Relaxed structures: Zn0.25Cd0.75Se/Zn0.25Mg0.75Se0.75Te0.25 on InP(001)

Each layer is strained to the substrate's lattice, and an alloy is one quasirandom cell.

A superlattice of the two layers (Cd17Mg20Se41Te7Zn11), relaxed in r2SCAN:
96
Lattice="8.3226 0 0 0 8.3226 0 0 0 36.7554" pbc="T T T"
Cd 4.092 0.002 0.72
Cd 4.109 4.154 0.74
Zn 0.055 0.005 0.915
Cd 0.026 4.164 0.947
Se 6.293 8.307 2.204
Se 6.164 4.176 2.36
Se 2.022 8.321 2.409
Se 2.133 4.163 2.515
Cd 6.212 2.031 3.837
Zn 2.069 2.058 3.816
Zn 2.077 6.264 3.83
Cd 6.216 6.292 3.894
Se 0.099 2.078 5.262
Se 4.025 2.063 5.294
Se 0.121 6.242 5.309
Se 4.013 6.251 5.343
Cd 0.064 0.021 6.891
Cd 4.091 0.018 6.935
Cd 0.052 4.137 6.898
Cd 4.082 4.134 6.93
Se 6.253 0 8.424
Se 6.247 4.162 8.452
Se 2.062 0.112 8.594
Se 2.048 4.035 8.621
Cd 2.063 6.249 10.04
Zn 2.055 2.053 10.074
Cd 6.277 2.065 10.061
Cd 6.289 6.258 10.055
Se 4.046 2.071 11.484
Se 0.125 1.963 11.59
Se 4.163 6.245 11.596
Se 0.03 6.36 11.699
Zn 0.081 0.028 13.129
Cd 0.093 4.131 13.092
Cd 4.053 4.124 13.125
Cd 4.093 0.031 13.155
Se 6.369 0.036 14.491
Se 6.245 4.143 14.547
Se 1.967 0.01 14.743
Se 2.061 4.154 14.846
Cd 6.292 2.083 16.135
Zn 2.048 6.268 16.141
Cd 6.288 6.257 16.074
Zn 2.049 2.056 16.163
Se 4.081 6.243 17.536
Se 4.074 2.078 17.558
Se 0.094 6.218 17.645
Se 0.107 2.11 17.67
Mg 4.126 4.163 19.039
Mg 4.224 8.319 19.001
Mg 8.265 8.321 19.078
Mg 0.061 4.168 19.195
Se 6.214 0.01 20.597
Se 6.194 4.152 20.553
Te 2.116 0.009 20.707
Se 2.162 4.15 20.677
Mg 6.134 2.098 22.106
Mg 6.131 6.226 22.066
Mg 2.227 2.193 22.317
Mg 2.234 6.127 22.274
Te 8.28 2.164 23.825
Te 8.283 6.153 23.754
Se 4.249 6.267 23.805
Se 4.248 2.056 23.859
Zn 4.247 8.295 25.232
Mg 4.183 4.191 25.318
Mg 8.183 8.285 25.4
Zn 8.3 4.194 25.466
Se 2.057 4.221 26.807
Se 6.26 4.218 26.818
Te 2.172 8.29 26.83
Se 6.125 8.262 26.856
Mg 6.227 2.107 28.245
Zn 6.222 6.208 28.241
Zn 2.099 6.157 28.326
Mg 2.085 2.221 28.388
Se 8.287 6.204 29.64
Se 4.197 6.167 29.671
Se 4.207 2.147 29.781
Se 8.27 2.124 29.765
Mg 4.271 8.294 31.09
Mg 8.204 8.294 31.127
Mg 4.199 4.185 31.297
Mg 8.286 4.196 31.268
Se 2.077 4.167 32.734
Te 2.092 8.301 32.706
Se 6.22 8.306 32.736
Se 6.248 4.177 32.825
Mg 6.172 2.052 34.267
Mg 2.156 2.175 34.322
Mg 2.162 6.133 34.345
Mg 6.171 6.27 34.297
Se 4.169 2.093 35.846
Se 4.168 6.225 35.865
Te 0.001 2.002 35.993
Te 0.007 6.327 36.001
